Relaxed structures: Fm-3m Ag(111) on F-43m BN(110)

5 cells of Ag(111) on 4 of BN(110), with [1-21] along [1-10]; the film is strained by +2.1% and +0.1% in the plane and −0.6% along its normal. The learned potential PET-MAD placed the film on the substrate, for up to three pairs of terminations. DFT then relaxed up to 6 Å on each side of the interface, with the rest of the substrate held and the rest of the film rigid, and the same atoms of each slab alone.

The interface (Ag25B44N44), relaxed in r2SCAN+rVV10:
113
Lattice="-5.1061 0 0 -2.5531 -7.2211 0 0 0 38.4" pbc="T T F"
N -6.383 -4.457 6.986
N -3.83 -4.457 6.986
N -3.83 -0.846 6.986
N -1.277 -0.846 6.986
B -5.107 -3.8 7.205
B -2.554 -3.8 7.205
B -5.107 -0.19 7.205
B -2.554 -0.19 7.205
N -5.106 -6.298 8.227
N -2.553 -6.298 8.227
B -6.383 -5.42 8.209
B -3.83 -5.42 8.209
N -5.106 -2.687 8.227
N -2.553 -2.687 8.227
B -3.83 -1.809 8.209
B -1.277 -1.809 8.209
N -6.383 -4.515 9.534
N -3.83 -4.515 9.534
B -5.106 -3.614 9.55
B -2.553 -3.614 9.55
N -3.83 -0.904 9.534
N -1.277 -0.904 9.534
B -5.106 -0.004 9.55
B -2.553 -0.004 9.55
N -5.106 -6.319 10.802
N -2.553 -6.319 10.802
B -6.383 -5.416 10.802
B -3.83 -5.416 10.802
N -5.106 -2.708 10.802
N -2.553 -2.708 10.802
B -3.83 -1.805 10.802
B -1.276 -1.805 10.802
N -6.383 -4.513 12.079
N -3.83 -4.513 12.079
B -5.106 -3.611 12.079
B -2.553 -3.611 12.079
N -3.83 -0.903 12.079
N -1.277 -0.903 12.079
B -2.553 0 12.079
B 0 0 12.079
N -5.106 -6.319 13.355
N -2.553 -6.319 13.355
B -6.383 -5.416 13.355
B -3.83 -5.416 13.355
N -5.106 -2.708 13.355
N -2.553 -2.708 13.355
B -3.83 -1.805 13.355
B -1.276 -1.805 13.355
N -6.383 -4.513 14.632
N -3.83 -4.513 14.632
B -5.106 -3.611 14.632
B -2.553 -3.611 14.632
N -3.83 -0.903 14.632
N -1.277 -0.903 14.632
B -2.553 0 14.632
B 0 0 14.632
N -5.106 -6.319 15.908
N -2.553 -6.319 15.908
B -6.383 -5.416 15.908
B -3.83 -5.416 15.908
N -5.106 -2.708 15.908
N -2.553 -2.708 15.908
B -3.83 -1.805 15.908
B -1.276 -1.805 15.908
N -6.383 -4.517 17.179
N -3.829 -4.518 17.181
B -5.106 -3.62 17.172
B -2.553 -3.619 17.172
N -3.831 -0.906 17.179
N -1.276 -0.906 17.179
B -5.106 -0.007 17.174
B -2.553 -0.008 17.172
N -5.108 -6.305 18.484
N -2.551 -6.303 18.486
B -6.382 -5.425 18.497
B -3.83 -5.427 18.498
N -5.106 -2.693 18.483
N -2.553 -2.693 18.483
B -3.83 -1.817 18.492
B -1.276 -1.818 18.499
B -5.108 -3.763 19.56
B -2.553 -3.764 19.558
B -5.105 -0.153 19.561
B -2.555 -0.155 19.556
N -6.383 -4.465 19.709
N -3.83 -4.466 19.706
N -3.829 -0.866 19.714
N -1.277 -0.848 19.702
Ag -3.826 -1.962 22.007
Ag -6.386 -6.242 22.062
Ag -3.832 -4.861 22.079
Ag -1.272 -3.33 22.092
Ag -1.271 -0.477 22.108
Ag -2.96 -6.256 24.375
Ag -5.515 -4.82 24.388
Ag -2.97 -3.35 24.35
Ag -5.5 -1.938 24.382
Ag -2.972 -0.474 24.365
Ag -4.623 -6.245 26.696
Ag -2.07 -4.801 26.696
Ag -4.623 -3.357 26.696
Ag -2.07 -1.912 26.696
Ag -4.623 -0.468 26.696
Ag -6.317 -6.249 29.027
Ag -3.764 -4.805 29.027
Ag -1.21 -3.36 29.027
Ag -3.764 -1.916 29.027
Ag -1.21 -0.472 29.027
Ag -2.906 -6.246 31.366
Ag -5.459 -4.801 31.366
Ag -2.906 -3.357 31.366
Ag -5.459 -1.913 31.366
Ag -2.906 -0.469 31.366

The strained slab of Fm-3m Ag(111) alone (Ag25), relaxed in r2SCAN+rVV10:
25
Lattice="-5.1061 0 0 -2.5531 -7.2211 0 0 0 22.4" pbc="T T F"
Ag -6.383 -6.255 6.536
Ag -3.827 -4.811 6.538
Ag -1.276 -3.367 6.534
Ag -3.831 -1.923 6.536
Ag -1.277 -0.479 6.535
Ag -2.958 -6.257 8.873
Ag -5.509 -4.811 8.874
Ag -2.954 -3.366 8.874
Ag -5.51 -1.923 8.874
Ag -2.957 -0.478 8.873
Ag -4.633 -6.258 11.196
Ag -2.08 -4.814 11.196
Ag -4.633 -3.37 11.196
Ag -2.08 -1.926 11.196
Ag -4.633 -0.481 11.196
Ag -6.326 -6.262 13.527
Ag -3.773 -4.818 13.527
Ag -1.22 -3.374 13.527
Ag -3.773 -1.929 13.527
Ag -1.22 -0.485 13.527
Ag -2.916 -6.259 15.866
Ag -5.469 -4.815 15.866
Ag -2.916 -3.37 15.866
Ag -5.469 -1.926 15.866
Ag -2.916 -0.482 15.866
